Relaxed structures: amorphous SiO2/HfO2 with an oxide layer of 75% B and 25% Sc

Each slab has the added oxide between SiO2 below and HfO2 above. Learned potentials melted, quenched and relaxed it. DFT then relaxed only its middle, for up to 12 steps.

A slab (B6Hf24O108Sc2Si24), relaxed in r2SCAN:
164
Lattice="10.5 0 0 0 10.5 0 0 0 28" pbc="T T F"
O 9.89 1.242 5.01
O 2.17 0.05 5.051
O 4.675 0.869 5.076
O 7.197 1.579 5.253
O 4.207 8.718 5.413
O 5.341 3.475 5.531
Si 0.76 0.581 5.704
Si 3.661 10.243 5.681
Si 5.706 1.906 5.796
O 4.379 6.017 5.79
O 2.787 3.875 5.893
Si 8.631 1.666 6.004
Si 4.265 4.461 6.245
Si 4.683 7.5 6.403
O 0.191 9.733 6.41
O 1.183 1.843 6.629
O 8.65 3.185 6.593
O 0.354 4.46 6.561
O 6.298 7.531 6.665
Si 1.56 3.396 6.84
O 8.454 5.859 6.967
O 8.646 0.603 7.246
Si 9.352 4.511 7.196
O 3.704 10.429 7.306
O 5.608 1.663 7.413
O 8.622 8.437 7.549
Si 7.62 7.162 7.552
Si 9.533 9.768 7.553
O 3.813 7.754 7.759
O 4.452 4.374 7.87
Si 4.726 0.668 8.336
O 2.054 3.38 8.385
O 9.582 4.357 8.793
Si 3.572 3.437 8.953
O 6.967 6.804 8.997
O 10.213 9.794 9.025
O 3.931 1.852 9.144
Si 3.353 7.931 9.286
O 2.285 9.165 9.268
O 5.524 10.347 9.445
O 2.641 6.637 9.904
Si 0.88 9.379 10.058
Si 9.792 4.892 10.274
O 9.133 6.368 10.286
O 3.582 4.067 10.434
O 4.514 8.277 10.404
Si 7.578 6.693 10.489
O 0.787 5.183 10.769
Si 4.883 9.792 10.836
O 0.643 7.989 10.868
O 1.002 0.113 11.112
Si 1.499 6.603 11.062
O 7.544 8.175 11.136
O 9.031 3.914 11.297
O 3.587 0.027 11.384
O 6.969 5.531 11.449
Si 3.576 3.33 11.889
Si 2.244 0.682 11.976
O 2.3 2.281 12.006
O 4.902 2.467 12.006
O 5.966 9.986 12.059
Si 7.924 4.501 12.343
Si 7.075 8.831 12.51
O 1.966 6.599 12.605
O 7.222 3.313 13.086
O 3.408 4.453 13.055
O 8.176 9.734 13.237
Sc 6.097 1.693 13.262
O 8.774 5.466 13.361
O 6.392 7.713 13.403
O 2.146 0.062 13.512
Si 2.83 5.804 13.739
O 10.499 9.457 13.745
B 9.375 10.217 13.674
O 9.438 1.009 14.065
O 4.003 6.87 14.113
B 1.271 9.714 14.18
O 4.728 1.178 14.531
B 9.112 6.005 14.524
B 8.693 1.952 14.733
Si 5.464 7.269 14.66
O 8.975 7.358 14.756
O 9.423 3.054 14.994
O 1.99 5.481 15.086
O 7.405 1.738 15.177
O 1.808 9.168 15.297
O 6.131 6.006 15.399
Sc 3.888 10.289 15.37
O 5.332 8.693 15.515
O 9.614 5.334 15.644
B 9.285 3.973 16.006
B 8.977 7.575 16.094
O 8.04 3.914 16.812
O 7.835 7.422 16.876
O 10.079 7.856 16.857
O 2.594 0.396 17.018
O 2.524 3.521 17.035
Hf 1.47 5.285 16.988
O 7.711 0.053 17.148
O 5.203 0.274 17.07
Hf 6.663 1.903 17.097
O 5.444 3.648 17.14
O 10.43 3.653 17.067
O 0.036 0.316 17.233
Hf 6.425 5.452 17.308
O 2.153 7.213 17.269
Hf 1.317 9.09 17.336
Hf 6.388 9.01 17.464
Hf 1.319 1.965 17.596
O 5.28 7.189 17.568
Hf 9.085 0.196 18.643
O 8.023 2.067 18.609
Hf 3.987 3.656 18.628
Hf 3.935 0.306 18.713
Hf 9.137 3.853 18.692
O 2.758 5.334 18.675
Hf 3.682 7.151 18.718
Hf 9.137 7.292 18.72
O 7.942 5.576 18.765
O 2.783 9.06 18.786
O 0.007 5.561 18.928
O 2.711 1.971 19.045
O 7.957 8.911 18.962
O 5.298 1.941 19.08
O 5.244 5.319 19.129
O 0.047 8.96 19.105
O 0.006 2.082 19.151
O 5.298 9.189 19.15
O 4.118 0.253 20.782
O 9.368 0.25 20.776
O 4.127 3.746 20.781
O 9.378 3.74 20.777
O 9.372 7.25 20.778
O 4.12 7.255 20.785
O 6.646 0.249 20.978
O 1.396 0.251 20.976
O 1.405 3.748 20.969
O 6.655 3.748 20.969
O 1.398 7.25 20.976
O 6.647 7.251 20.979
Hf 0.284 1.999 21.262
Hf 5.534 2 21.265
Hf 0.289 5.495 21.26
Hf 5.538 5.497 21.266
Hf 0.283 9.001 21.262
Hf 5.531 9.001 21.27
Hf 8.119 0.248 22.362
Hf 2.867 0.251 22.366
Hf 2.871 3.748 22.364
Hf 8.122 3.745 22.36
Hf 2.869 7.25 22.367
Hf 8.122 7.248 22.363
O 4.162 2 22.739
O 9.412 1.995 22.735
O 4.165 5.499 22.735
O 9.416 5.494 22.728
O 4.16 9.005 22.742
O 9.412 9 22.733
O 1.719 2.003 22.791
O 6.972 2.001 22.79
O 1.725 5.497 22.79
O 6.977 5.496 22.79
O 1.72 9 22.79
O 6.972 8.999 22.793

A slab (B6Hf24O108Sc2Si24), relaxed in r2SCAN:
164
Lattice="10.5 0 0 0 10.5 0 0 0 29" pbc="T T F"
O 2.688 8.373 5.378
O 5.634 8.903 5.418
O 8.114 7.74 5.475
O 8.917 5.226 5.71
O 0.233 7.231 5.7
O 9.83 2.774 5.923
O 2.514 5.866 6.048
O 7.098 3.295 6.127
Si 9.237 6.753 6.138
Si 4.132 8.754 6.08
O 1.936 1.716 6.199
Si 1.753 7.309 6.226
Si 7.04 8.724 6.222
O 4.581 2.198 6.388
Si 8.638 3.799 6.424
O 4.945 4.82 6.369
O 7.721 10.191 6.441
O 3.812 10.216 6.688
O 10.269 0.332 6.794
Si 0.407 1.832 6.75
Si 5.612 3.394 6.792
Si 3.354 1.25 6.899
Si 3.883 5.871 6.943
O 4.424 7.41 6.968
Si 8.854 0.055 7.554
O 6.888 8.104 7.744
O 9.16 6.843 7.761
O 1.863 7.658 7.845
O 0.898 4.939 7.929
O 8.757 3.938 8.051
O 0.353 2.418 8.288
O 8.46 1.379 8.404
O 5.71 3.415 8.396
O 3.043 1.366 8.468
O 3.432 5.638 8.498
Si 8.254 7.881 8.616
O 9.001 9.326 8.598
Si 9.342 2.672 8.882
B 1.081 4.245 8.925
Si 2.546 6.866 9.123
O 3.404 8.108 9.691
Si 3.47 1.255 10.021
Si 5.447 3.64 9.989
O 8.331 7.453 10.126
O 1.241 4.001 10.226
O 5.147 5.209 10.324
O 4.241 2.626 10.38
O 1.644 6.5 10.416
O 4.361 10.427 10.396
O 9.41 2.576 10.464
O 5.699 7.931 10.724
Si 4.322 8.834 10.758
O 2.087 1.231 10.91
O 6.651 3.269 11.01
Si 0.93 5.306 11.233
O 9.821 5.541 11.226
Si 5.681 6.387 11.298
Si 8.626 6.596 11.435
O 7.182 5.939 11.698
B 1.847 1.95 12.033
Si 9.503 2.062 11.982
O 9.181 0.496 12.316
O 3.757 8.66 12.286
O 0.564 2.294 12.495
Si 6.861 3.124 12.638
O 4.662 6.453 12.568
O 1.474 5.034 12.707
O 8.968 7.551 12.691
O 8.477 2.971 12.812
O 2.824 2.414 12.859
B 3.867 7.487 13.001
O 6.035 1.839 13.133
O 6.39 4.401 13.556
B 8.166 7.918 13.744
Si 9.428 10.365 13.807
O 0.5 9.959 13.917
Sc 4.333 1.567 14.015
Sc 1.795 3.74 14.127
O 7.187 7.093 14.246
O 3.187 7.316 14.158
O 8.363 9.209 14.208
O 3.053 0.164 14.495
Si 7.045 5.472 14.613
O 8.568 4.991 14.84
O 9.309 1.135 14.869
Si 1.638 10.233 15.057
O 3.564 3.081 15.163
B 10.361 1.857 15.334
O 0.074 3.182 15.253
O 0.158 6.88 15.293
Hf 2.084 7.162 15.717
O 0.96 1.097 15.919
O 1.725 4.982 15.875
O 6.236 5.317 16.011
Hf 9.997 5.294 16.085
O 1.66 9.013 16.076
O 5.251 1.913 16.303
B 4.118 2.67 16.327
O 8.632 6.234 17.371
O 3.142 6.555 17.448
O 3.353 2.961 17.503
O 8.308 3.123 17.512
O 7.873 10.487 17.54
O 2.966 0.069 17.606
Hf 6.82 1.602 17.753
Hf 7.032 5.031 17.81
Hf 2.088 4.818 17.878
Hf 1.609 1.389 18.008
O 0.733 3.288 18.241
O 0.484 5.855 18.213
O 5.968 3.437 18.468
O 5.14 8.6 18.552
O 10.286 8.583 18.597
O 10.449 0.996 18.955
O 5.907 6.008 18.992
O 5.339 1.113 19.095
Hf 9.45 6.894 19.129
Hf 4.227 6.971 19.134
Hf 9.004 9.988 19.084
Hf 9.401 2.985 19.199
Hf 4.003 10.021 19.159
Hf 4.352 2.912 19.375
O 3.19 4.777 19.595
O 8.462 4.821 19.626
O 2.78 1.522 19.729
O 8.027 1.52 19.669
O 8.048 8.312 19.761
O 2.873 8.417 19.793
O 4.09 3.15 21.352
O 9.342 3.142 21.354
O 4.097 6.642 21.352
O 9.345 6.645 21.351
O 4.095 10.14 21.355
O 9.345 10.142 21.354
O 1.566 3.143 21.549
O 6.816 3.144 21.548
O 1.572 6.645 21.544
O 1.569 10.144 21.549
O 6.819 10.142 21.546
O 6.821 6.645 21.551
Hf 2.682 1.394 21.838
Hf 7.933 1.394 21.838
Hf 2.684 4.894 21.836
Hf 7.932 4.894 21.837
Hf 2.688 8.395 21.838
Hf 7.937 8.394 21.839
Hf 0.096 3.142 22.938
Hf 5.345 3.144 22.935
Hf 0.102 6.643 22.933
Hf 5.35 6.643 22.938
Hf 0.1 10.141 22.937
Hf 5.353 10.142 22.936
O 4.056 1.399 23.307
O 9.305 1.394 23.311
O 4.053 4.897 23.312
O 9.306 4.896 23.308
O 4.061 8.393 23.312
O 9.311 8.395 23.311
O 1.245 1.392 23.365
O 6.496 1.392 23.361
O 1.246 4.894 23.359
O 6.495 4.892 23.362
O 1.252 8.392 23.361
O 6.502 8.395 23.363

A slab (B6Hf24O108Sc2Si24), relaxed in r2SCAN:
164
Lattice="10.5 0 0 0 10.5 0 0 0 29" pbc="T T F"
O 8.064 9.692 5.291
O 6.904 7.275 5.532
O 8.141 2.042 5.732
O 1.685 6.778 5.802
O 9.667 7.594 5.807
O 1.143 9.414 5.796
O 4.306 6.373 5.928
Si 8.178 8.204 5.996
O 1.596 1.596 6.11
O 2.412 4.269 6.17
Si 8.206 0.493 6.286
Si 0.683 7.931 6.33
O 10.346 3.455 6.485
Si 2.838 5.842 6.456
Si 5.647 7.048 6.584
Si 0.858 0.258 6.678
Si 1.409 3.101 6.743
O 9.749 0.4 6.8
Si 8.802 3.103 6.809
O 8.108 4.556 6.984
O 5.395 8.51 7.314
O 6.993 0.261 7.381
O 7.948 8.412 7.617
O 6.148 6.028 7.733
O 2.857 6.079 8.05
O 0.767 7.976 7.96
Si 6.639 9.309 8.049
O 8.52 2.298 8.205
O 1.36 10.481 8.201
O 1.627 2.932 8.33
Si 7.375 5.182 8.301
Si 0.899 9.18 9.051
O 6.852 3.969 9.235
O 8.668 5.697 9.171
Si 7.743 2.704 9.603
Si 3.116 5.78 9.626
O 6.534 9.384 9.658
Si 1.708 3.362 9.841
O 3.091 4.201 9.959
O 0.469 4.373 10.027
O 10.117 9.473 9.99
O 2.126 8.93 10.117
O 6.734 1.698 10.333
Si 9.461 4.822 10.311
O 4.479 6.388 10.271
O 1.886 6.425 10.465
O 8.793 3.362 10.654
O 1.757 2.039 10.769
Si 1.983 7.805 11.284
Si 6.799 9.207 11.268
O 4.248 1.412 11.52
O 9.384 5.847 11.543
O 8.326 8.801 11.625
Si 9.893 9.174 11.583
Si 5.865 1.514 11.718
Si 4.719 6.908 11.811
O 5.884 8.002 11.793
Si 2.754 1.777 12.027
O 0.556 8.081 12.028
O 6.381 0.026 12.127
O 3.291 7.639 12.252
O 10.135 10.392 12.613
O 2.779 3.308 12.665
O 6.123 2.729 12.773
O 5.231 5.73 12.802
O 2.151 0.614 13.007
Si 9.365 5.646 13.118
O 8.401 4.354 13.43
O 0.35 5.217 13.604
Si 0.668 0.463 13.743
Hf 6.309 4.4 13.842
O 8.858 6.974 13.85
B 2.716 3.662 13.951
O 0.225 1.982 14.051
B 1.394 5.769 14.263
O 2.54 4.99 14.378
O 2.954 2.736 14.882
Hf 9.118 2.848 14.863
O 1.425 6.934 14.933
B 8.053 7.111 14.976
O 0.625 9.923 15.092
O 8.574 1.009 15.284
O 7.273 6.02 15.302
O 7.142 3.407 15.415
O 8.127 8.287 15.63
O 4.978 4.863 15.744
O 9.911 3.911 16.256
Hf 9.01 9.948 16.298
Hf 1.554 8.297 16.402
Si 2.788 2.691 16.485
Sc 3.25 5.742 16.476
O 3.524 7.831 16.612
O 1.569 1.7 16.776
Hf 6.582 4.712 16.847
O 4.228 2.279 16.978
O 2.21 4.076 17.102
B 1.143 0.58 17.356
O 10.305 8.477 17.54
O 1.417 6.477 17.584
O 1.983 10.015 17.573
O 7.72 10.331 17.676
O 10.32 0.585 17.777
O 6.462 6.527 17.911
O 6.725 2.974 18.026
Hf 0.221 4.453 18.011
O 5.265 9.828 18.005
Hf 4.877 7.909 18.245
Hf 5.249 1.273 18.299
O 3.903 5.951 18.433
O 8.962 5.331 18.501
O 9.919 2.779 18.889
B 10.215 8.278 18.906
B 10.211 1.297 19.156
O 3.808 1.155 19.526
Hf 7.654 6.421 19.533
Hf 2.29 6.516 19.479
O 8.941 8.242 19.455
Hf 7.588 9.894 19.545
Hf 7.924 2.845 19.605
O 3.436 8.28 19.562
Sc 2.568 10.215 19.628
O 8.981 0.922 19.804
O 0.802 8.118 19.75
O 0.897 1.001 19.888
O 1.078 4.938 19.861
O 6.371 8.168 19.934
O 6.526 1.222 19.966
O 6.827 4.658 20.046
O 2.295 2.951 21.645
O 2.299 6.447 21.645
O 7.55 6.441 21.65
O 2.295 9.945 21.644
O 7.55 2.948 21.653
O 7.544 9.951 21.652
O 5.02 2.947 21.838
O 10.271 2.951 21.849
O 5.022 6.447 21.846
O 10.271 6.451 21.842
O 10.264 9.948 21.837
O 5.018 9.95 21.847
Hf 0.88 1.197 22.125
Hf 6.135 1.2 22.136
Hf 0.885 4.702 22.13
Hf 6.137 4.697 22.133
Hf 0.884 8.201 22.127
Hf 6.133 8.199 22.133
Hf 3.547 2.947 23.229
Hf 8.798 2.948 23.24
Hf 3.547 6.446 23.233
Hf 8.8 6.448 23.235
Hf 3.544 9.947 23.232
Hf 8.798 9.947 23.233
O 2.248 1.197 23.598
O 7.501 1.202 23.612
O 2.249 4.703 23.608
O 7.501 4.697 23.611
O 2.251 8.2 23.602
O 7.503 8.197 23.603
O 4.689 1.202 23.657
O 9.943 1.193 23.653
O 4.691 4.693 23.652
O 9.945 4.703 23.658
O 4.692 8.197 23.657
O 9.945 8.2 23.655

A slab (B6Hf24O108Sc2Si24), relaxed in r2SCAN:
164
Lattice="10.5 0 0 0 10.5 0 0 0 29" pbc="T T F"
O 3.106 8.949 5.353
O 0.48 10.253 5.382
O 5.95 8.423 5.504
O 4.925 0.256 5.834
O 8.492 9.428 5.941
Si 4.584 9.181 6.031
O 8.967 1.576 6.082
Si 1.683 9.349 6.076
O 7.892 6.78 6.179
Si 9.61 0.079 6.261
Si 7.364 8.308 6.348
O 0.907 7.991 6.47
O 6.48 2.259 6.597
O 8.209 4.13 6.773
O 10.202 5.732 6.892
Si 5.309 1.259 7.038
Si 8.014 2.541 7.005
Si 8.597 5.654 7.123
O 3.987 2.076 7.406
O 2.145 10.183 7.388
Si 0.682 6.831 7.548
O 4.511 8.769 7.625
O 10.131 0.107 7.818
O 2.105 6.207 7.92
O 7.072 8.589 7.932
O 5.833 0.377 8.301
Si 1.116 0.447 8.381
O 1.533 2.036 8.366
O 8.243 2.182 8.576
Si 3.064 2.583 8.604
Si 5.747 9.278 8.57
O 3.358 4.165 8.672
O 8.265 6.064 8.673
O 0.012 7.313 8.953
Si 2.675 5.5 9.239
Si 9.178 6.859 9.754
O 0.975 0.04 9.923
O 3.533 1.92 10.004
Si 8.351 1.68 10.09
O 3.565 6.596 10.054
O 5.672 8.875 10.105
O 8.725 0.093 10.276
O 1.526 4.968 10.34
O 8.764 8.248 10.504
O 6.96 1.939 10.845
O 9.81 2.075 10.835
Si 10.21 0.448 10.874
O 9.067 6.062 11.225
O 2.07 8.436 11.4
Si 3.198 7.256 11.52
Si 3.354 1.937 11.611
Si 5.835 8.748 11.713
Si 8.569 7.492 11.944
O 2.724 0.515 12.04
Si 1.766 4.681 11.954
O 2.517 3.24 12.083
Si 6.242 1.383 12.197
O 4.482 7.989 12.19
O 4.796 2.059 12.296
O 7.014 7.78 12.286
Si 1.786 9.736 12.35
O 0.228 10.284 12.258
O 6.078 10.257 12.261
O 2.647 5.992 12.381
O 0.548 4.533 13.016
O 9.503 7.848 13.222
O 7.1 1.924 13.418
O 2.084 9.164 13.84
O 8.845 3.443 13.891
B 8.074 2.374 14.237
Si 10.111 4.354 14.339
O 4.934 4.546 14.551
Si 9.517 7.452 14.809
O 9.711 5.844 14.856
O 2.616 0.684 14.973
O 2.907 5.72 15.007
O 6.449 6.313 14.952
B 2.559 9.844 14.951
B 3.68 4.62 15.088
B 6.095 4.991 15.14
O 8.216 1.602 15.371
O 8.107 7.965 15.415
O 0.28 3.644 15.649
B 6.873 7.369 15.68
O 0.144 8.134 15.78
Sc 1.638 2.049 15.916
O 3.215 3.54 15.864
O 6.883 4.16 15.858
O 2.894 9.021 16.012
O 10.354 0.767 16.142
Sc 2.123 7.034 16.118
B 9.016 1.015 16.241
O 6.174 7.955 16.689
O 8.468 0.271 17.356
O 1.465 5.568 17.537
Hf 10.484 9.577 17.503
O 5.229 2.629 17.639
O 3.522 7.16 17.63
O 1.831 0.278 17.66
O 8.778 2.861 17.654
O 5.202 5.174 17.743
O 8.668 5.386 17.718
O 1.653 2.926 17.776
Hf 6.949 3.969 17.843
Hf 3.629 3.857 17.887
Hf 10.401 4.164 17.92
O 5.16 10.184 17.906
Hf 7.039 9.257 17.974
Hf 3.298 9.257 18.093
O 1.3 8.329 18.322
O 8.975 8.358 18.267
Hf 5.217 1.327 19.203
Hf 8.715 1.553 19.24
Hf 1.907 6.643 19.235
Hf 5.021 6.62 19.165
Hf 8.514 6.613 19.245
Hf 1.676 1.506 19.28
O 6.704 7.794 19.296
O 10.366 0.115 19.442
O 3.493 2.539 19.436
O 6.944 2.543 19.429
O 10.422 2.752 19.528
O 7.05 0.035 19.646
O 3.397 5.225 19.627
O 10.439 5.61 19.62
O 3.353 0.085 19.715
O 6.926 5.292 19.651
O 3.534 7.948 19.795
O 1.674 1.198 21.331
O 5.175 1.198 21.335
O 8.676 1.199 21.335
O 1.677 6.45 21.34
O 5.176 6.446 21.338
O 8.679 6.45 21.337
O 1.679 3.922 21.53
O 5.178 3.919 21.531
O 8.679 3.922 21.535
O 1.679 9.171 21.533
O 5.179 9.169 21.529
O 8.677 9.171 21.531
Hf 3.429 5.036 21.82
Hf 6.928 5.034 21.82
Hf 10.428 5.037 21.822
Hf 3.429 10.283 21.815
Hf 6.929 10.285 21.818
Hf 10.427 10.285 21.816
Hf 1.678 2.447 22.917
Hf 5.177 2.447 22.921
Hf 8.678 2.447 22.921
Hf 1.677 7.7 22.925
Hf 5.178 7.698 22.921
Hf 8.677 7.699 22.922
O 3.428 1.152 23.286
O 6.929 1.151 23.292
O 10.428 1.152 23.288
O 3.428 3.593 23.345
O 6.927 3.593 23.347
O 10.431 3.593 23.345
O 3.429 6.402 23.293
O 6.928 6.402 23.291
O 10.427 6.404 23.296
O 3.429 8.844 23.346
O 6.926 8.844 23.346
O 10.427 8.846 23.345

A slab (B6Hf24O108Sc2Si24), relaxed in r2SCAN:
164
Lattice="10.5 0 0 0 10.5 0 0 0 29" pbc="T T F"
O 5.563 3.87 5.472
O 8.309 4.967 5.486
O 2.836 3.386 5.706
O 0.028 6.51 5.746
O 0.514 9.245 5.862
O 0.252 3.848 5.97
O 1.137 1.319 6.164
Si 7.028 4.199 6.174
Si 9.777 5.136 6.208
Si 4.324 3.213 6.348
O 6.629 0.207 6.367
O 9.182 0.542 6.386
O 7.637 2.713 6.382
Si 1.472 2.885 6.443
O 4.456 1.588 6.477
O 4.326 9.26 6.526
Si 0.607 7.782 6.576
Si 0.201 0.11 6.697
Si 5.103 0.162 6.918
Si 7.81 1.194 6.882
O 2.194 7.564 6.894
O 6.644 5.121 7.469
Si 3.623 8.075 7.465
O 4.559 6.758 7.678
O 4.365 4.037 7.771
O 9.522 5.233 7.795
O 10.154 7.907 7.899
O 1.792 2.909 8.034
Si 5.218 5.362 8.237
O 0.399 10.289 8.318
O 5.194 0.178 8.526
O 7.838 1.337 8.484
O 3.38 8.829 8.89
Si 10.381 8.952 9.131
Si 9.423 4.745 9.31
O 8.02 3.957 9.398
O 8.771 9.084 9.529
Si 1.586 3.236 9.588
Si 7.574 2.438 9.675
O 0.041 3.677 9.729
Si 4.495 9.733 9.67
O 5.524 5.37 9.829
O 5.961 2.458 10.007
O 2.528 4.512 9.982
O 9.581 6.024 10.304
O 0.671 8.22 10.334
O 6.897 0.167 10.528
O 5.313 8.609 10.5
O 1.879 2.078 10.687
O 4.282 0.406 10.818
Si 8.217 9.778 10.874
Si 5.691 1.191 10.988
O 8.326 2.129 11.098
Si 0.131 6.922 11.153
Si 5.496 5.541 11.44
Si 2.592 5.055 11.517
O 9.577 10.188 11.595
O 1.39 6.108 11.68
O 3.962 5.819 11.818
O 6.297 6.816 11.958
Si 5.94 8.357 11.981
O 7.462 8.952 12.121
Si 1.814 2.355 12.326
O 6.219 4.454 12.433
O 6.117 1.626 12.5
O 2.543 3.814 12.527
O 9.812 7.366 12.524
Si 7.732 1.924 12.59
O 0.286 2.603 12.761
O 4.925 8.79 13.155
O 2.533 1.307 13.303
O 8.204 3.255 13.424
Sc 9.425 9.473 13.426
B 9.549 6.319 13.457
O 8.414 0.855 13.57
O 8.272 5.878 13.583
Si 7.291 4.594 13.667
B 4.02 9.305 14.037
O 0.107 5.863 14.129
O 0.293 0.145 14.26
O 2.74 8.953 14.294
Hf 9.986 2.044 14.461
O 4.424 10.46 14.776
Hf 2.109 0.4 15.09
O 8.126 9.176 15.086
O 6.74 4.391 15.165
B 4.739 1.125 15.438
O 10.259 3.916 15.439
B 0.173 5.207 15.371
O 10.26 8.306 15.374
O 6.03 1.495 15.667
B 9.196 8.867 15.937
O 0.935 1.804 15.998
O 3.678 1.792 15.971
O 3.528 6.891 15.963
Sc 1.661 7.695 16.004
O 8.643 1.924 16.065
Hf 7.244 0.001 16.44
O 0.66 5.908 16.399
Hf 7.171 3.173 16.66
O 1.977 9.638 16.871
O 5.848 9.317 17.134
O 8.982 9.394 17.204
B 3.585 6.802 17.276
Hf 10.415 2.934 17.451
O 8.677 4.22 17.489
O 5.388 3.582 17.599
O 1.786 3.861 17.612
Hf 3.448 2.837 17.791
O 4.742 6.621 18.031
O 2.414 6.954 18.019
O 7.518 1.032 18.098
O 10.358 1.294 18.523
O 2.957 1.288 18.743
Hf 5.657 8.383 18.801
Hf 2.053 10.034 18.848
Hf 1.496 5.426 19.013
O 7.003 6.554 18.957
Hf 9.014 10.41 19.027
Hf 5.557 5.02 19.081
Hf 8.756 5.48 19.117
O 10.406 6.541 19.097
O 10.494 3.999 19.404
O 3.634 4.22 19.424
O 3.749 9.035 19.417
O 7.304 9.171 19.544
O 0.238 9.336 19.496
O 7.2 4.018 19.573
O 1.919 5.201 21.145
O 5.418 5.2 21.145
O 5.415 10.448 21.131
O 1.91 10.451 21.132
O 8.913 10.452 21.132
O 8.92 5.205 21.151
O 1.914 2.674 21.336
O 5.417 2.673 21.334
O 8.916 2.677 21.34
O 1.918 7.921 21.329
O 5.416 7.919 21.329
O 8.917 7.924 21.337
Hf 0.167 3.792 21.633
Hf 3.666 3.789 21.625
Hf 7.166 3.791 21.63
Hf 0.168 9.039 21.613
Hf 3.667 9.037 21.611
Hf 7.165 9.037 21.615
Hf 1.913 1.199 22.72
Hf 5.414 1.199 22.718
Hf 8.913 1.199 22.721
Hf 1.92 6.455 22.727
Hf 5.417 6.453 22.728
Hf 8.919 6.456 22.733
O 3.664 2.347 23.149
O 0.174 5.158 23.108
O 3.67 5.158 23.1
O 7.167 5.158 23.105
O 0.171 7.602 23.147
O 3.668 7.603 23.148
O 7.165 7.601 23.149
O 0.162 10.404 23.088
O 3.665 10.406 23.083
O 7.163 10.405 23.088
O 0.164 2.346 23.154
O 7.163 2.346 23.152

A slab (B6Hf24O108Sc2Si24), relaxed in r2SCAN:
164
Lattice="10.5 0 0 0 10.5 0 0 0 29" pbc="T T F"
O 8.124 0.929 5.387
O 7.974 6.078 5.531
O 9.106 3.44 5.587
O 7.489 8.835 5.604
O 5.513 0.102 5.7
O 0.269 1.223 5.659
Si 9.298 1.867 6.025
Si 7.098 10.354 6.048
O 2.879 0.58 6.199
O 4.642 2.486 6.291
Si 8.251 4.642 6.309
O 5.643 7.14 6.324
Si 7.268 7.373 6.284
O 6.774 4.021 6.509
O 4.247 4.987 6.546
O 1.047 9.253 6.463
Si 1.318 0.357 6.579
Si 4.408 0.924 6.583
O 2.831 7.26 6.643
Si 5.257 3.793 6.978
Si 4.265 6.544 6.966
Si 1.547 7.996 7.37
O 9.171 1.807 7.645
O 7.22 0.104 7.66
O 9.016 5.047 7.698
O 0.276 7.023 7.652
O 8.074 7.434 7.718
O 1.049 0.831 8.116
O 4.71 0.629 8.173
Si 9.333 6.546 8.272
O 5.75 8.758 8.477
O 5.366 3.629 8.59
O 4.401 6.579 8.588
Si 6.03 10.327 8.714
Si 10.263 1.562 8.797
O 2.059 8.61 8.777
O 2.837 3.448 9.15
O 0.204 3.055 9.267
Si 5.126 7.72 9.524
Si 4.215 4.075 9.559
O 9.377 6.639 9.873
O 9.704 0.665 10.018
Si 1.471 3.472 10.141
O 6.318 0.117 10.26
Si 2.507 8.775 10.322
O 4.103 8.57 10.404
O 6.174 6.997 10.467
O 1.436 4.977 10.65
O 4.573 4.724 10.898
O 2.203 10.241 10.88
O 1.753 2.353 11.223
O 1.934 7.545 11.155
O 9.728 8.814 11.291
Si 9.419 7.216 11.412
Si 9.581 10.425 11.491
Si 1.587 6.12 11.824
Si 6.53 10.413 11.896
Si 1.815 0.906 11.959
O 8.115 0.211 12.112
Si 6.461 7.256 12.07
O 0.049 6.403 12.25
O 8.03 6.936 12.173
O 6.198 8.857 12.319
O 0.305 0.496 12.406
O 5.595 1.021 12.611
Si 4.375 4.985 12.552
O 2.895 5.629 12.659
O 5.503 6.146 12.834
O 2.999 1.143 13.008
O 4.51 3.465 13.08
Si 4.431 1.826 13.462
O 10.387 3.822 14.263
B 10.481 5.157 14.61
O 1.146 5.813 14.695
O 9.266 5.79 14.844
O 8.963 2.009 14.851
O 4.581 1.629 15.018
O 8.227 7.879 15.011
B 9.797 3.02 15.221
B 9.227 7.019 15.439
B 8.251 9.177 15.444
O 7.113 9.968 15.499
O 9.409 9.783 15.909
B 3.57 1.79 16.036
Hf 8.175 0.959 16.328
O 3.221 3.07 16.313
Sc 1.679 6.805 16.334
O 3.355 8.258 16.329
O 10.157 7.378 16.366
O 3.071 0.677 16.587
O 10.045 3.231 16.553
O 3.527 5.985 16.702
B 4.121 7.227 16.874
O 7.4 2.174 17.679
O 5.176 7.502 17.693
O 1.321 5.423 17.943
Hf 2.923 9.659 17.884
Hf 3.222 4.142 17.995
O 8.206 7.787 18.04
O 1.431 8.078 17.978
Hf 9.986 8.853 17.974
O 8.408 10.354 18.119
O 0.978 10.493 18.085
O 4.901 10.159 18.248
O 8.344 4.846 18.324
O 5.085 5.02 18.273
Hf 10.3 4.012 18.393
Sc 6.575 8.938 18.456
O 4.558 2.672 18.664
Hf 6.548 3.752 18.715
O 1.663 2.961 18.796
O 9.798 2.397 19.464
Hf 8.342 6.475 19.629
O 3.242 7.788 19.637
Hf 4.954 1.056 19.691
Hf 8.255 1.124 19.712
Hf 1.074 1.212 19.653
Hf 4.858 6.523 19.657
Hf 1.481 6.696 19.66
O 10.115 7.661 19.665
O 2.984 0.292 19.914
O 6.548 7.621 19.938
O 3.073 5.207 20.025
O 6.654 2.371 20.146
O 10.2 5.187 20.12
O 6.63 10.32 20.125
O 6.64 5.14 20.221
O 9.989 10.452 20.207
O 1.334 1.075 21.795
O 4.834 1.082 21.792
O 8.334 1.082 21.794
O 1.338 6.325 21.799
O 4.835 6.333 21.797
O 8.334 6.334 21.799
O 1.336 3.799 21.99
O 4.835 3.807 21.993
O 8.338 3.808 21.987
O 1.335 9.049 21.98
O 4.836 9.056 21.994
O 8.334 9.056 21.992
Hf 3.085 4.92 22.282
Hf 6.586 4.925 22.278
Hf 10.089 4.922 22.281
Hf 3.084 10.169 22.273
Hf 6.584 10.172 22.279
Hf 10.086 10.171 22.275
Hf 1.334 2.331 23.38
Hf 4.834 2.334 23.378
Hf 8.335 2.338 23.376
Hf 1.335 7.586 23.379
Hf 4.834 7.584 23.383
Hf 8.334 7.587 23.384
O 3.083 1.039 23.746
O 6.582 1.044 23.749
O 10.084 1.041 23.747
O 3.083 3.481 23.81
O 6.587 3.484 23.802
O 10.085 3.483 23.807
O 3.088 6.292 23.753
O 6.583 6.293 23.752
O 10.085 6.293 23.752
O 3.08 8.734 23.805
O 6.585 8.735 23.811
O 10.089 8.736 23.803
